Relaxed structures from a DFT study of a Ge dangling bond (backed by two Si and one Ge) near the interface of SiO2 on relaxed Si0.75Ge0.25(001)

They can include metastable forms and reference structures, such as a clean host or a free molecule. Learned potentials proposed many of the starting structures, and made any amorphous part.

A reaction's end (Ge24H5O72Si112, net moment 1 μB), relaxed in HSE06:
213
Lattice="10.9898 0 0 0 10.9898 0 0.0872 0.6446 30.3031" pbc="T T T"
H 2.723 8.345 0.052
O 10.61 5.279 0.162
O 10.911 0.365 0.335
O 5.291 9.121 0.439
O 3.516 10.945 0.408
Ge 6.604 1.208 0.551
Ge 1.716 7.321 0.561
Si 4.688 4.72 0.728
Si 0.953 1.531 0.836
Si 6.569 6.266 0.753
Si 9.862 10.19 0.808
Si 9.497 4.374 0.918
Si 5.767 8.236 1.739
Si 2.734 0.404 1.81
Si 5.588 2.91 1.944
Si 2.869 5.707 1.906
Si 0.106 8.498 1.944
Si 8.199 0.212 2.062
Si 10.829 2.972 2.194
Si 8.201 5.664 2.288
Si 4.204 7.113 3.243
Si 1.536 9.832 3.245
Si 4.141 1.619 3.273
Si 1.444 4.339 3.277
Si 9.682 7.156 3.337
Si 6.939 9.672 3.283
Si 9.524 1.56 3.487
Si 6.918 4.156 3.48
Ge 5.499 0.122 4.605
Si 2.856 8.467 4.648
Ge 0.062 0.147 4.67
Si 2.798 2.975 4.666
Ge 0.049 5.7 4.676
Ge 5.496 5.654 4.685
Si 8.332 8.46 4.733
Si 8.272 2.912 4.89
Ge 6.865 1.491 6.137
Ge 1.434 1.588 6.072
Si 4.123 4.304 6.104
Si 9.678 4.323 6.127
Ge 6.94 7.049 6.081
Ge 1.456 7.103 6.067
Si 4.157 9.795 6.08
Si 9.677 9.796 6.119
Si 2.809 0.178 7.449
Si 5.534 8.446 7.439
Si 5.495 2.931 7.467
Si 0.048 2.952 7.467
Si 2.789 5.684 7.463
Si 8.306 5.673 7.48
Si 0.048 8.44 7.477
Si 8.31 11.145 7.485
Si 4.137 1.57 8.822
Si 9.66 1.575 8.807
Si 1.431 4.299 8.812
Si 6.927 4.276 8.8
Si 4.155 7.08 8.788
Si 9.647 7.071 8.82
Si 1.448 9.795 8.813
Si 6.926 9.779 8.806
Si 8.312 2.938 10.17
Si 2.802 2.956 10.177
Ge 11.005 5.648 10.181
Ge 5.517 5.668 10.153
Si 2.817 8.437 10.181
Si 8.28 8.441 10.171
Ge 0.051 11.172 10.189
Ge 5.538 11.169 10.183
Si 9.635 9.782 11.54
Ge 1.456 1.6 11.611
Ge 6.948 1.592 11.601
Si 4.147 4.302 11.562
Si 9.637 4.272 11.589
Ge 1.435 7.037 11.574
Ge 6.904 7.07 11.576
Si 4.169 9.786 11.575
Si 5.546 3.015 12.939
Si 8.272 5.653 12.921
Si 10.974 8.403 12.882
Si 2.861 11.175 12.946
Si 8.335 11.155 12.944
Si 0.04 2.97 12.988
Si 2.787 5.617 12.967
Si 5.496 8.425 12.971
Si 1.39 9.779 14.143
Si 4.249 1.605 14.282
Si 9.654 1.592 14.303
Si 6.871 4.405 14.34
Si 4.077 7.049 14.305
Si 9.642 6.989 14.257
Si 6.98 9.741 14.26
Si 1.438 4.278 14.398
Si 8.286 3.016 15.6
Si 2.643 8.407 15.578
Si 8.333 8.377 15.629
Ge 0.077 11.147 15.605
Ge 5.716 11.201 15.616
Si 2.819 2.842 15.714
Ge 0.046 5.722 15.763
Ge 5.465 5.806 15.778
Ge 3.767 10.184 16.635
Si 2.011 0.845 16.8
Si 10.117 9.35 16.817
Si 0.845 7.68 16.943
Si 7.122 1.598 17
Ge 9.751 4.13 17.137
Si 4.186 4.233 17.064
Si 6.884 7.25 17.125
H 10.761 3.066 17.586
O 8.352 0.985 17.923
O 7.535 6.116 18.084
Si 5.437 2.604 18.248
O 3.265 5.069 18.18
O 6.303 8.384 18.173
O 9.732 9.781 18.367
O 1.81 0.74 18.457
O 4.329 1.446 18.611
O 1.018 7.516 18.588
Si 8.703 5.366 18.899
H 2.92 9.434 19.047
Si 8.841 10.937 19.059
O 0.856 5.05 19.319
H 2.289 9.177 19.346
Si 2.908 1.488 19.384
O 2.312 2.961 19.426
Si 2.372 4.534 19.422
O 9.715 6.497 19.485
Si 6.459 9.056 19.64
O 5.972 3.106 19.691
Si 0.325 6.536 19.665
O 7.487 10.292 19.659
O 9.719 0.695 20.21
O 8.022 4.638 20.179
O 5.016 9.593 20.167
Si 6.578 4.163 20.727
O 6.992 7.987 20.749
O 3.168 1.009 20.891
O 2.957 4.964 20.852
O 5.532 5.384 20.859
O 3.828 7.395 20.908
O 0.74 6.888 21.179
Si 4.119 5.898 21.425
Si 4.219 8.88 21.395
Si 10.292 11.318 21.685
O 0.889 0.504 21.921
O 2.908 9.659 21.902
O 9.998 9.749 21.884
O 6.765 3.416 22.132
Si 2.466 11.207 22.103
Si 6.757 8.04 22.356
O 5.301 8.716 22.61
Si 0.444 6.641 22.744
O 9.503 1.17 22.808
O 6.865 6.551 22.942
O 4.048 5.842 23.032
O 10.932 5.158 23.149
O 10.142 7.505 23.124
O 7.859 8.929 23.106
Si 9.462 8.94 23.16
O 2.991 0.651 23.564
O 1.762 6.991 23.619
Si 6.374 3.08 23.656
O 5.023 2.227 23.76
Si 9.093 1.847 24.214
O 7.523 2.145 24.262
Si 3.101 6.331 24.252
O 9.913 3.2 24.39
Si 7.05 5.88 24.401
O 6.241 4.479 24.464
Si 10.041 4.787 24.454
Si 3.943 1.407 24.629
O 8.609 5.523 24.554
O 9.88 9.556 24.555
O 2.771 5.051 25.159
O 3.891 7.407 25.16
O 3.042 2.471 25.43
O 9.4 0.925 25.491
O 6.484 6.94 25.496
O 4.638 11.431 25.739
O 10.824 5.19 25.8
Si 10.069 10.497 25.809
O 0.672 10.647 26.021
Si 3.155 3.881 26.187
Si 5.13 7.527 26.202
O 5.228 9.069 26.684
O 4.599 4.088 26.875
Si 4.49 10.469 27.047
O 9.4 9.843 27.129
O 2.91 10.247 27.31
O 2.155 3.882 27.427
Si 10.567 5.119 27.383
Si 1.434 10.85 27.427
O 4.878 6.619 27.516
O 9.074 5.638 27.74
O 1.363 1.418 27.779
O 10.711 3.595 27.955
Si 5.138 5.097 28.013
O 0.66 6.127 28.06
O 6.7 4.715 28.151
Si 1.175 2.933 28.258
O 0.62 10.014 28.545
O 5.06 11.088 28.451
Si 10.053 9.536 28.572
Si 7.946 5.431 28.871
O 10.089 7.985 28.963
Si 0.3 6.974 29.395
O 4.431 4.949 29.462
O 7.38 6.81 29.547
H 7.406 2.389 29.624
O 9.241 10.32 29.721
O 1.542 3.001 29.821
O 8.559 4.481 30.047
Si 5.068 11.218 30.092

A reaction's end (Ge24H5O72Si112, net moment 1 μB), relaxed in HSE06:
213
Lattice="10.9898 0 0 0 10.9898 0 0.0872 0.6446 30.3031" pbc="T T T"
H 2.725 8.342 0.045
O 10.614 5.274 0.156
O 10.916 0.358 0.337
O 5.297 9.119 0.435
O 3.521 10.943 0.407
Ge 6.609 1.205 0.547
Ge 1.719 7.318 0.554
Si 4.692 4.716 0.727
Si 0.959 1.527 0.829
Si 6.572 6.265 0.751
Si 9.867 10.185 0.817
Si 9.5 4.372 0.913
Si 5.772 8.236 1.736
Si 2.74 0.404 1.808
Si 5.596 2.908 1.942
Si 2.874 5.707 1.903
Si 0.115 8.495 1.947
Si 8.204 0.213 2.063
Si 10.836 2.972 2.186
Si 8.208 5.665 2.284
Si 4.21 7.114 3.239
Si 1.546 9.832 3.245
Si 4.149 1.618 3.272
Si 1.45 4.338 3.274
Si 9.689 7.153 3.337
Si 6.945 9.671 3.282
Si 9.532 1.562 3.484
Si 6.927 4.155 3.477
Ge 5.507 0.122 4.606
Si 2.868 8.468 4.649
Ge 0.071 0.148 4.667
Si 2.806 2.977 4.663
Ge 0.058 5.699 4.676
Ge 5.505 5.656 4.68
Si 8.341 8.46 4.731
Si 8.283 2.914 4.89
Ge 6.876 1.492 6.137
Ge 1.445 1.589 6.07
Si 4.134 4.306 6.1
Si 9.688 4.323 6.129
Ge 6.95 7.049 6.078
Ge 1.467 7.103 6.066
Si 4.17 9.796 6.083
Si 9.687 9.797 6.115
Si 2.82 0.181 7.448
Si 5.55 8.447 7.44
Si 5.506 2.936 7.463
Si 0.062 2.952 7.468
Si 2.802 5.685 7.461
Si 8.317 5.676 7.479
Si 0.059 8.444 7.474
Si 8.323 11.147 7.486
Si 4.148 1.577 8.818
Si 9.675 1.575 8.81
Si 1.445 4.3 8.812
Si 6.939 4.278 8.799
Si 4.169 7.082 8.787
Si 9.659 7.076 8.817
Si 1.457 9.799 8.813
Si 6.944 9.78 8.809
Si 8.327 2.942 10.169
Si 2.818 2.958 10.181
Ge 5.531 5.672 10.153
Ge 11.015 5.651 10.175
Si 2.828 8.44 10.176
Si 8.304 8.445 10.179
Ge 0.065 11.173 10.199
Ge 5.553 11.177 10.173
Ge 1.465 1.606 11.622
Ge 6.964 1.592 11.594
Si 4.162 4.308 11.564
Si 9.653 4.278 11.586
Ge 1.449 7.036 11.565
Ge 6.925 7.071 11.574
Si 4.183 9.795 11.559
Si 9.661 9.785 11.563
Si 5.571 3.022 12.932
Si 8.293 5.656 12.925
Si 5.514 8.442 12.948
Si 11.009 8.391 12.906
Si 0.052 2.984 12.998
Si 2.79 5.619 12.962
Si 2.891 11.178 12.951
Si 8.345 11.16 12.951
Si 1.386 9.819 14.137
Si 4.275 1.624 14.271
Si 9.657 1.609 14.305
Si 6.898 4.401 14.342
Si 9.657 6.987 14.274
Si 4.096 7.063 14.257
Si 6.976 9.754 14.261
Si 1.443 4.296 14.415
Si 8.298 3.022 15.621
Si 8.331 8.383 15.62
Ge 0.075 11.16 15.608
Ge 5.698 11.203 15.622
Si 2.834 2.849 15.705
Ge 5.474 5.813 15.741
Ge 0.056 5.739 15.805
Si 2.932 8.136 16.005
Ge 3.765 10.22 16.684
Si 2.009 0.856 16.792
Si 10.094 9.372 16.815
Si 7.108 1.598 16.998
Si 0.827 7.732 16.976
Si 4.197 4.249 17.05
Si 6.883 7.249 17.112
H 3.612 7.334 17.099
Ge 9.755 4.141 17.168
H 10.764 3.078 17.623
O 8.326 0.988 17.939
O 7.531 6.114 18.073
Si 5.449 2.648 18.238
O 3.259 5.002 18.204
O 6.315 8.388 18.161
H 4.001 9.975 18.168
O 1.818 0.706 18.449
O 9.703 9.79 18.364
O 4.281 1.568 18.634
O 1.008 7.633 18.631
Si 8.708 5.404 18.916
Si 8.814 10.939 19.071
O 0.851 5.136 19.303
Si 2.856 1.522 19.391
O 2.144 2.949 19.45
Si 2.325 4.519 19.431
O 9.711 6.559 19.471
Si 6.445 9.043 19.636
O 6.045 3.136 19.66
Si 0.321 6.615 19.676
O 7.465 10.287 19.676
O 9.698 0.69 20.222
O 8.034 4.71 20.22
O 4.992 9.562 20.157
Si 6.591 4.189 20.731
O 6.969 7.967 20.742
O 3.143 1.029 20.89
O 2.939 4.917 20.861
O 5.508 5.379 20.858
O 3.778 7.369 20.884
O 0.718 6.927 21.203
Si 4.087 5.879 21.417
Si 4.185 8.85 21.375
Si 10.273 11.308 21.693
O 2.873 9.651 21.842
O 0.87 0.496 21.928
O 9.973 9.74 21.893
O 6.765 3.421 22.129
Si 2.45 11.2 22.089
Si 6.726 8.019 22.346
O 5.26 8.678 22.595
O 9.488 1.156 22.822
Si 0.424 6.66 22.763
O 6.849 6.533 22.939
O 4.023 5.846 23.024
O 10.916 5.17 23.146
O 7.82 8.919 23.094
O 10.123 7.517 23.168
Si 9.422 8.943 23.17
O 2.995 0.617 23.552
Si 6.367 3.074 23.649
O 1.745 6.998 23.639
O 5.022 2.207 23.74
Si 9.087 1.849 24.221
O 7.517 2.149 24.268
Si 3.087 6.329 24.253
O 9.913 3.201 24.372
Si 10.029 4.787 24.449
Si 7.033 5.868 24.4
O 6.217 4.47 24.461
Si 3.943 1.39 24.613
O 8.59 5.509 24.556
O 9.803 9.581 24.564
O 2.767 5.041 25.154
O 3.881 7.401 25.162
O 3.045 2.461 25.41
O 9.404 0.95 25.515
O 6.472 6.931 25.494
O 4.637 11.421 25.73
O 10.813 5.188 25.795
Si 10.044 10.505 25.82
O 0.654 10.617 26.013
Si 3.153 3.867 26.176
Si 5.12 7.519 26.203
O 5.219 9.06 26.685
O 4.592 4.077 26.876
Si 4.484 10.463 27.041
O 9.382 9.854 27.144
O 2.902 10.247 27.3
O 2.146 3.864 27.41
Si 10.562 5.117 27.378
Si 1.422 10.838 27.415
O 4.87 6.609 27.516
O 9.07 5.638 27.738
O 1.337 1.408 27.756
O 10.703 3.594 27.953
Si 5.132 5.087 28.012
O 6.696 4.711 28.149
O 0.658 6.124 28.053
Si 1.165 2.921 28.245
O 5.054 11.083 28.445
O 0.616 10.007 28.543
Si 10.048 9.533 28.578
Si 7.942 5.428 28.868
O 10.087 7.98 28.959
Si 0.301 6.97 29.389
O 4.43 4.94 29.463
O 7.377 6.808 29.543
H 7.414 2.385 29.62
O 9.241 10.31 29.734
O 1.544 2.984 29.805
O 8.557 4.48 30.045
Si 5.071 11.215 30.086

A reaction's end (Ge24H5O72Si112, net moment 1 μB), relaxed in r2SCAN under constraints:
213
Lattice="10.9898 0 0 0 10.9898 0 0.0872 0.6446 30.3031" pbc="T T T"
H 2.731 8.348 0.034
O 10.634 5.254 0.136
O 10.914 0.382 0.299
O 5.287 9.131 0.424
O 3.506 10.958 0.379
Ge 6.602 1.215 0.539
Ge 1.725 7.323 0.542
Si 4.689 4.712 0.702
Si 6.569 6.27 0.718
Si 0.954 1.543 0.836
Si 9.863 10.201 0.772
Si 9.504 4.369 0.895
Si 5.767 8.237 1.719
Si 2.735 0.405 1.797
Si 5.59 2.913 1.935
Si 2.872 5.703 1.885
Si 0.106 8.504 1.916
Si 8.201 0.212 2.042
Si 10.82 2.972 2.195
Si 8.202 5.668 2.258
Si 4.208 7.106 3.231
Si 1.534 9.83 3.231
Si 4.144 1.615 3.263
Si 1.443 4.341 3.265
Si 9.684 7.155 3.316
Si 6.939 9.673 3.267
Si 9.521 1.552 3.481
Si 6.924 4.162 3.466
Ge 5.5 0.12 4.599
Si 2.855 8.461 4.636
Ge 0.063 0.142 4.664
Si 2.797 2.972 4.656
Ge 0.049 5.703 4.665
Ge 5.499 5.652 4.68
Si 8.333 8.457 4.718
Si 8.27 2.91 4.882
Ge 6.864 1.491 6.132
Ge 1.434 1.586 6.065
Si 4.125 4.301 6.097
Si 9.678 4.322 6.119
Ge 6.942 7.049 6.074
Ge 1.456 7.101 6.06
Si 4.156 9.79 6.072
Si 9.677 9.791 6.111
Si 2.807 0.175 7.444
Si 5.534 8.442 7.435
Si 0.048 2.948 7.462
Si 5.494 2.927 7.465
Si 2.788 5.681 7.457
Si 8.305 5.671 7.476
Si 0.048 8.436 7.472
Si 8.308 11.144 7.48
Si 4.136 1.566 8.822
Si 9.659 1.572 8.807
Si 1.429 4.297 8.809
Si 6.925 4.274 8.801
Si 4.156 7.073 8.789
Si 9.647 7.067 8.82
Si 1.443 9.793 8.815
Si 6.922 9.778 8.805
Si 8.311 2.935 10.174
Si 2.8 2.953 10.177
Ge 11.003 5.643 10.183
Ge 5.515 5.662 10.16
Si 2.815 8.432 10.182
Si 8.276 8.438 10.17
Ge 0.045 11.167 10.194
Ge 5.537 11.166 10.186
Si 9.624 9.781 11.548
Ge 1.449 1.602 11.611
Ge 6.947 1.589 11.606
Si 4.143 4.296 11.57
Si 9.636 4.269 11.596
Ge 1.432 7.031 11.576
Ge 6.905 7.065 11.578
Si 4.168 9.783 11.577
Si 8.271 5.652 12.931
Si 10.966 8.395 12.882
Si 2.854 11.177 12.942
Si 0.038 2.965 12.999
Si 5.546 3.009 12.95
Si 2.781 5.612 12.975
Si 5.499 8.42 12.973
Si 8.324 11.152 12.962
Si 1.373 9.779 14.131
Si 4.251 1.599 14.288
Si 9.651 1.59 14.321
Si 4.077 7.046 14.307
Si 9.642 6.983 14.274
Si 6.963 9.741 14.284
Si 1.435 4.272 14.416
Si 6.868 4.407 14.355
Si 8.279 3.015 15.619
Si 2.638 8.417 15.56
Si 8.33 8.375 15.646
Ge 0.071 11.137 15.622
Si 2.821 2.834 15.731
Ge 5.673 11.175 15.652
Ge 0.05 5.718 15.791
Ge 5.458 5.812 15.793
Ge 3.739 10.15 16.698
Si 2.001 0.833 16.823
Si 10.115 9.338 16.84
Si 0.866 7.685 16.95
Si 7.107 1.581 17.002
Si 4.191 4.233 17.08
Si 6.88 7.254 17.147
Ge 9.74 4.133 17.163
H 10.751 3.071 17.615
O 8.357 0.964 17.904
O 7.518 6.115 18.114
O 3.26 5.062 18.197
O 6.31 8.395 18.198
H 3.931 9.75 18.153
Si 5.453 2.613 18.269
O 9.727 9.761 18.394
O 1.811 0.715 18.485
O 1.088 7.547 18.597
O 4.33 1.477 18.665
Si 8.717 5.399 18.921
Si 8.838 10.937 19.063
O 0.849 5.076 19.328
Si 2.895 1.491 19.413
O 2.26 2.953 19.436
Si 2.355 4.529 19.434
O 9.737 6.558 19.45
H 2.202 9.444 19.445
O 6.042 3.124 19.691
Si 0.348 6.578 19.662
Si 6.461 9.067 19.668
O 7.477 10.317 19.68
O 9.722 0.711 20.201
O 8.058 4.699 20.233
O 5.014 9.597 20.207
Si 6.602 4.2 20.739
O 5.532 5.408 20.832
O 7.009 8 20.774
O 3.142 1.012 20.923
O 2.955 4.943 20.867
O 3.8 7.392 20.897
O 0.752 6.917 21.183
Si 4.115 5.897 21.416
Si 4.205 8.866 21.416
Si 10.262 11.297 21.679
O 9.941 9.723 21.834
O 2.892 9.643 21.926
O 0.857 0.47 21.953
Si 2.44 11.192 22.126
O 6.755 3.455 22.152
Si 6.757 8.028 22.381
O 5.285 8.679 22.634
Si 0.447 6.641 22.743
O 9.451 1.133 22.803
O 6.878 6.526 22.941
O 4.065 5.845 23.026
O 10.94 5.149 23.132
O 10.132 7.493 23.127
Si 9.458 8.934 23.149
O 7.849 8.913 23.163
O 2.972 0.637 23.584
O 1.767 6.989 23.621
Si 6.35 3.097 23.67
O 4.985 2.257 23.76
Si 9.061 1.833 24.206
Si 3.112 6.329 24.247
O 7.492 2.146 24.268
O 9.906 3.178 24.356
Si 10.05 4.765 24.437
Si 7.06 5.875 24.413
O 6.227 4.488 24.497
O 9.96 9.595 24.5
Si 3.926 1.41 24.635
O 8.619 5.505 24.561
O 2.78 5.042 25.148
O 3.9 7.409 25.155
O 9.366 0.916 25.492
O 3.009 2.453 25.451
O 6.503 6.952 25.499
O 4.652 11.435 25.729
O 10.85 5.155 25.78
Si 10.088 10.508 25.788
O 0.683 10.714 26.022
Si 3.154 3.875 26.185
Si 5.138 7.527 26.201
O 5.237 9.068 26.688
O 4.612 4.063 26.854
Si 4.499 10.473 27.039
O 9.426 9.801 27.088
O 2.918 10.248 27.301
O 2.168 3.906 27.439
Si 10.582 5.119 27.364
Si 1.449 10.87 27.434
O 4.877 6.604 27.505
O 9.086 5.644 27.708
O 1.404 1.431 27.828
O 10.723 3.601 27.964
Si 5.146 5.078 27.99
O 0.669 6.144 28.029
O 6.713 4.709 28.117
Si 1.195 2.954 28.279
O 5.071 11.104 28.438
Si 10.059 9.526 28.549
O 0.628 10.009 28.532
Si 7.955 5.433 28.839
O 10.088 7.982 28.974
O 4.438 4.916 29.439
Si 0.313 6.972 29.381
O 7.383 6.816 29.51
H 7.402 2.396 29.612
O 9.239 10.336 29.68
O 1.558 3.045 29.843
O 8.566 4.482 30.019
Si 5.067 11.232 30.078

A reaction's end (Ge24H5O72Si112, net moment 1 μB), relaxed in r2SCAN:
213
Lattice="10.9898 0 0 0 10.9898 0 0.0872 0.6446 30.3031" pbc="T T T"
H 2.729 8.348 0.033
O 10.639 5.247 0.132
O 10.912 0.371 0.303
O 5.283 9.129 0.43
O 3.505 10.959 0.379
Ge 6.604 1.211 0.54
Ge 1.724 7.322 0.541
Si 4.689 4.71 0.699
Si 6.566 6.269 0.718
Si 0.95 1.538 0.828
Si 9.861 10.194 0.785
Si 9.504 4.368 0.891
Si 5.768 8.235 1.723
Si 2.734 0.407 1.796
Si 5.592 2.912 1.933
Si 2.873 5.703 1.885
Si 0.109 8.501 1.923
Si 8.201 0.212 2.049
Si 10.821 2.97 2.189
Si 8.204 5.668 2.255
Si 4.209 7.106 3.233
Si 1.538 9.831 3.233
Si 4.146 1.615 3.263
Si 1.444 4.34 3.264
Si 9.686 7.153 3.318
Si 6.939 9.672 3.272
Si 9.524 1.554 3.483
Si 6.927 4.162 3.465
Ge 5.502 0.121 4.601
Si 2.859 8.463 4.638
Ge 0.066 0.144 4.666
Si 2.8 2.973 4.656
Ge 0.053 5.702 4.667
Ge 5.503 5.653 4.681
Si 8.337 8.457 4.721
Si 8.273 2.913 4.883
Ge 6.868 1.493 6.132
Ge 1.439 1.587 6.067
Si 4.129 4.301 6.097
Si 9.682 4.323 6.121
Ge 6.947 7.049 6.076
Ge 1.459 7.102 6.061
Si 4.161 9.792 6.074
Si 9.681 9.792 6.113
Si 2.814 0.177 7.447
Si 5.541 8.444 7.436
Si 5.499 2.929 7.467
Si 0.054 2.951 7.465
Si 2.793 5.683 7.458
Si 8.311 5.673 7.479
Si 0.053 8.438 7.475
Si 8.312 11.146 7.481
Si 4.142 1.568 8.825
Si 9.665 1.573 8.808
Si 1.435 4.301 8.812
Si 6.931 4.276 8.803
Si 4.164 7.075 8.788
Si 9.653 7.069 8.825
Si 1.451 9.794 8.816
Si 6.928 9.781 8.808
Si 8.318 2.936 10.177
Si 2.807 2.958 10.18
Ge 11.01 5.647 10.19
Ge 5.524 5.665 10.162
Si 2.824 8.432 10.181
Si 8.285 8.443 10.175
Ge 0.055 11.172 10.194
Ge 5.544 11.169 10.191
Si 9.639 9.785 11.55
Ge 1.458 1.607 11.613
Ge 6.956 1.592 11.611
Si 4.153 4.3 11.573
Si 9.644 4.269 11.6
Ge 1.446 7.034 11.579
Ge 6.915 7.068 11.582
Si 4.174 9.784 11.578
Si 8.281 5.653 12.935
Si 10.985 8.402 12.886
Si 2.859 11.178 12.943
Si 0.049 2.971 13.007
Si 5.554 3.013 12.954
Si 2.791 5.614 12.983
Si 5.505 8.422 12.975
Si 8.344 11.16 12.962
Si 1.385 9.794 14.15
Si 4.251 1.592 14.289
Si 9.664 1.598 14.334
Si 9.67 6.98 14.268
Si 4.085 7.051 14.315
Si 6.989 9.736 14.27
Si 1.447 4.274 14.43
Si 6.873 4.411 14.359
Si 8.291 3.03 15.627
Si 2.649 8.424 15.571
Si 8.359 8.371 15.626
Ge 0.078 11.146 15.649
Ge 5.718 11.189 15.628
Si 2.825 2.818 15.739
Ge 0.07 5.731 15.807
Ge 5.466 5.816 15.8
Ge 3.783 10.171 16.662
Si 2.025 0.811 16.843
Si 10.111 9.343 16.856
Si 7.122 1.588 17.002
Si 0.876 7.708 16.972
Si 4.201 4.214 17.069
Si 6.91 7.263 17.122
Ge 9.743 4.154 17.178
H 10.747 3.088 17.636
O 8.359 0.966 17.915
O 7.519 6.14 18.126
H 3.991 7.835 18.145
O 6.38 8.456 18.133
O 3.24 4.984 18.201
H 3.807 7.122 18.24
Si 5.472 2.621 18.265
O 9.689 9.749 18.407
O 1.861 0.634 18.509
O 1.103 7.589 18.621
O 4.329 1.519 18.691
Si 8.722 5.43 18.934
Si 8.819 10.938 19.081
O 0.845 5.1 19.329
Si 2.891 1.488 19.429
O 2.162 2.912 19.435
Si 2.322 4.486 19.44
O 9.746 6.592 19.45
Si 6.444 9.079 19.627
O 6.1 3.138 19.667
Si 0.358 6.606 19.669
O 7.446 10.343 19.709
O 4.952 9.546 20.103
O 9.714 0.707 20.212
O 8.066 4.748 20.258
Si 6.614 4.213 20.738
O 6.972 7.992 20.726
O 5.514 5.395 20.829
O 3.165 1.046 20.946
O 2.951 4.885 20.865
O 3.753 7.358 20.91
O 0.755 6.929 21.194
Si 4.091 5.865 21.417
Si 4.169 8.85 21.356
Si 10.27 11.308 21.689
O 2.854 9.645 21.831
O 0.866 0.503 21.949
O 9.973 9.731 21.854
O 6.76 3.453 22.146
Si 2.445 11.193 22.114
Si 6.728 8.035 22.334
O 5.262 8.708 22.57
Si 0.44 6.651 22.749
O 9.457 1.137 22.816
O 6.839 6.543 22.924
O 4.042 5.817 23.026
O 10.932 5.155 23.123
O 10.124 7.5 23.135
O 7.83 8.921 23.097
Si 9.438 8.936 23.144
O 2.995 0.587 23.582
O 1.758 6.991 23.632
O 4.993 2.24 23.748
Si 6.349 3.096 23.663
Si 9.065 1.841 24.217
Si 3.102 6.32 24.247
O 7.497 2.159 24.274
O 9.909 3.187 24.363
Si 10.037 4.775 24.426
Si 7.041 5.883 24.39
O 6.21 4.493 24.479
O 8.599 5.507 24.525
O 9.868 9.584 24.524
Si 3.936 1.392 24.625
O 3.901 7.404 25.141
O 2.771 5.039 25.156
O 3.011 2.444 25.425
O 9.374 0.93 25.506
O 6.5 6.955 25.489
O 4.66 11.433 25.733
O 10.829 5.182 25.77
Si 10.059 10.501 25.798
O 0.663 10.662 26.009
Si 3.15 3.859 26.176
Si 5.133 7.521 26.194
O 5.224 9.06 26.689
O 4.606 4.046 26.854
Si 4.493 10.469 27.04
O 9.4 9.813 27.11
O 2.908 10.257 27.292
O 2.158 3.884 27.424
Si 10.571 5.129 27.355
Si 1.429 10.855 27.418
O 4.869 6.591 27.492
O 9.076 5.654 27.703
O 1.353 1.421 27.788
O 10.708 3.608 27.946
Si 5.141 5.068 27.985
O 0.666 6.145 28.024
O 6.709 4.704 28.114
Si 1.172 2.942 28.258
O 5.065 11.094 28.44
O 0.619 10.002 28.53
Si 10.049 9.523 28.56
Si 7.948 5.434 28.835
O 10.082 7.976 28.977
O 4.435 4.913 29.437
Si 0.313 6.969 29.379
O 7.374 6.815 29.506
H 7.407 2.388 29.613
O 9.233 10.325 29.698
O 1.543 3.023 29.821
O 8.564 4.485 30.014
Si 5.066 11.228 30.08
